Relaxed point defects in Ti4GaN2 (Cmcm)

Each is one defect in a periodic cell, named by the atoms that it adds and removes. Nearby atoms may have rearranged, and its site needn't be the most stable one. Unless it was free, the lattice is the bulk crystal's, which may come from another functional.

V in place of one Ti atom (Ga10N20Ti39V), relaxed in r2SCAN:
70
Lattice="-7.7852 -5.168 0 7.7852 -5.168 0 0 0 10.7417" pbc="T T T"
Ti -1.551 -5.167 0.003
Ti 1.558 -5.167 0.003
N -3.112 -6.55 0.648
N 3.119 -6.55 0.648
N 0.004 -6.553 0.652
N -1.553 -1.382 0.65
N 1.561 -1.382 0.65
Ti -1.556 -7.834 1.107
Ti 1.563 -7.834 1.107
Ti -3.111 -2.67 1.109
Ti 0.004 -2.67 1.113
Ti 3.118 -2.67 1.108
Ga 0.004 -9.199 2.69
Ti -6.226 -6.06 2.687
Ti -3.115 -6.064 2.69
Ti 0.004 -6.073 2.695
Ti 3.122 -6.064 2.69
Ti 6.233 -6.06 2.687
Ga -4.673 -4.032 2.694
Ga -1.554 -4.042 2.689
Ga 1.561 -4.043 2.688
Ga 4.68 -4.032 2.694
Ti -1.54 -7.832 4.291
Ti 1.547 -7.832 4.291
Ti -3.112 -2.666 4.267
Ti 0.004 -2.663 4.263
Ti 3.119 -2.666 4.267
N -3.108 -6.549 4.726
N 0.003 -6.546 4.737
N 3.116 -6.549 4.726
N -1.553 -1.382 4.725
N 1.56 -1.382 4.725
Ti 0.004 -10.321 5.375
Ti -4.672 -5.164 5.375
Ti -1.548 -5.171 5.387
Ti 1.555 -5.172 5.387
Ti 4.679 -5.164 5.376
N -1.555 -8.946 6.024
N 1.562 -8.946 6.024
N -3.108 -3.785 6.024
N 0.004 -3.785 6.023
N 3.115 -3.785 6.024
V 0.003 -7.7 6.438
Ti -3.118 -7.667 6.485
Ti 3.125 -7.667 6.485
Ti -1.552 -2.498 6.481
Ti 1.559 -2.498 6.481
Ga -1.519 -6.327 8.022
Ga 1.526 -6.327 8.021
Ti -6.243 -4.238 8.044
Ti 6.25 -4.238 8.044
Ga -4.686 -6.28 8.058
Ga 4.693 -6.28 8.058
Ti -3.092 -4.29 8.055
Ti 0.004 -4.268 8.061
Ti 3.099 -4.29 8.055
Ga 0.004 -1.117 8.064
Ti -3.116 -7.657 9.624
Ti 0.004 -7.662 9.638
Ti 3.124 -7.657 9.624
Ti -1.551 -2.498 9.636
Ti 1.558 -2.498 9.636
N -1.556 -8.943 10.093
N 1.563 -8.943 10.093
N -3.11 -3.783 10.089
N 0.004 -3.784 10.097
N 3.117 -3.783 10.089
Ti 0.004 -10.332 10.738
Ti -4.668 -5.164 10.736
Ti 4.675 -5.164 10.736

V in place of one Ga atom (Ga9N20Ti40V, net moment 1.4 μB), relaxed in r2SCAN:
70
Lattice="-7.7852 -5.168 0 7.7852 -5.168 0 0 0 10.7417" pbc="T T T"
Ti 0 -10.324 0.045
Ti -1.557 -5.169 0.01
Ti 1.557 -5.169 0.01
N 0 -6.538 0.629
N -1.563 -1.393 0.638
N 1.563 -1.393 0.638
N -3.113 -6.556 0.656
N 3.113 -6.556 0.656
Ti -1.511 -7.874 1.119
Ti 1.511 -7.874 1.119
Ti -3.117 -2.671 1.12
Ti 0 -2.669 1.099
Ti 3.117 -2.671 1.12
V 0 -9.223 2.685
Ti -3.11 -6.058 2.685
Ti 0 -6.078 2.685
Ti 3.11 -6.058 2.685
Ti -6.263 -6.033 2.685
Ti 6.263 -6.033 2.685
Ga -4.725 -4.042 2.685
Ga -1.545 -4.044 2.685
Ga 1.545 -4.044 2.685
Ga 4.725 -4.042 2.685
Ti -1.511 -7.874 4.252
Ti 1.511 -7.874 4.252
Ti -3.117 -2.671 4.25
Ti 0 -2.669 4.272
Ti 3.117 -2.671 4.25
N -3.113 -6.556 4.715
N 3.113 -6.556 4.715
N 0 -6.538 4.741
N -1.563 -1.393 4.733
N 1.563 -1.393 4.733
Ti 0 -10.324 5.326
Ti -4.674 -5.164 5.38
Ti -1.557 -5.169 5.361
Ti 1.557 -5.169 5.361
Ti 4.674 -5.164 5.38
N -1.557 -8.942 6.03
N 1.557 -8.942 6.03
N -3.118 -3.78 6.015
N 0 -3.791 6.022
N 3.118 -3.78 6.015
Ti -3.115 -7.654 6.472
Ti 0 -7.653 6.496
Ti 3.115 -7.654 6.472
Ti -1.56 -2.511 6.487
Ti 1.56 -2.511 6.487
Ga -4.674 -6.291 8.056
Ga -1.572 -6.292 8.056
Ga 1.572 -6.292 8.056
Ga 4.674 -6.291 8.056
Ti -6.23 -4.267 8.056
Ti -3.124 -4.267 8.056
Ti 0 -4.284 8.056
Ti 3.124 -4.267 8.056
Ti 6.23 -4.267 8.056
Ga 0 -1.117 8.056
Ti -3.115 -7.654 9.641
Ti 0 -7.653 9.616
Ti 3.115 -7.654 9.641
Ti -1.56 -2.511 9.625
Ti 1.56 -2.511 9.625
N -1.557 -8.942 10.083
N 1.557 -8.942 10.083
N -3.118 -3.78 10.097
N 0 -3.791 10.09
N 3.118 -3.78 10.097
Ti -4.674 -5.164 10.732
Ti 4.674 -5.164 10.732

V in place of one N atom (Ga10N19Ti40V, net moment 1.7 μB), relaxed in r2SCAN:
70
Lattice="-7.7852 -5.168 0 7.7852 -5.168 0 0 0 10.7417" pbc="T T T"
N -3.163 -6.539 0.625
N 3.183 -6.544 0.603
N -1.553 -1.37 0.64
N 1.56 -1.376 0.643
V 0.113 -5.601 1.005
Ti -1.574 -7.814 1.11
Ti 1.593 -7.818 1.11
Ti -3.111 -2.661 1.108
Ti 3.119 -2.663 1.111
Ti -0.001 -2.639 1.057
Ga -1.494 -4.085 2.646
Ga 0.003 -9.165 2.693
Ti -6.249 -6.067 2.688
Ti -3.08 -6.072 2.69
Ti 3.065 -6.072 2.673
Ti 6.254 -6.066 2.687
Ga -4.675 -4.06 2.671
Ga 1.49 -4.085 2.682
Ga 4.673 -4.066 2.667
Ti -0.038 -6.231 3.03
Ti -3.107 -2.702 4.231
Ti 3.105 -2.707 4.236
Ti -1.586 -7.916 4.332
Ti 1.579 -7.91 4.331
Ti -0.002 -2.692 4.273
N -3.13 -6.587 4.722
N 3.127 -6.585 4.715
N -1.562 -1.41 4.712
N 1.56 -1.41 4.713
N 0.004 -6.639 4.948
Ti -4.665 -5.209 5.356
Ti -1.569 -5.2 5.412
Ti 1.569 -5.199 5.404
Ti 4.665 -5.208 5.356
Ti -0.001 -0.042 5.393
N -3.106 -3.807 5.993
N 0.001 -3.801 6.039
N 3.108 -3.804 5.995
N -1.557 -9.007 6.067
N 1.556 -9.006 6.061
Ti -3.118 -7.697 6.478
Ti 3.124 -7.702 6.469
Ti -1.555 -2.515 6.468
Ti 1.556 -2.513 6.468
Ti -0.001 -7.742 6.575
Ga -4.658 -6.312 8.032
Ga -1.573 -6.272 8.022
Ga 1.585 -6.28 8
Ga 4.66 -6.308 8.028
Ti -3.142 -4.257 8.018
Ti 3.152 -4.245 8.021
Ga 0 -1.147 8.038
Ti -6.222 -4.316 8.077
Ti 0.003 -4.275 8.077
Ti 6.227 -4.313 8.084
Ti 3.096 -7.655 9.599
Ti -3.078 -7.641 9.61
Ti 0.01 -7.633 9.626
Ti -1.565 -2.471 9.609
Ti 1.565 -2.47 9.61
N -1.542 -8.929 10.095
N 1.556 -8.933 10.09
N 0.002 -3.803 10.105
N -3.188 -3.728 10.058
N 3.204 -3.713 10.06
Ti 1.867 -5.157 10.426
Ti -1.84 -5.131 10.52
Ti 0.005 -10.305 10.738
Ti -4.731 -5.159 10.74
Ti 4.742 -5.16 10.736
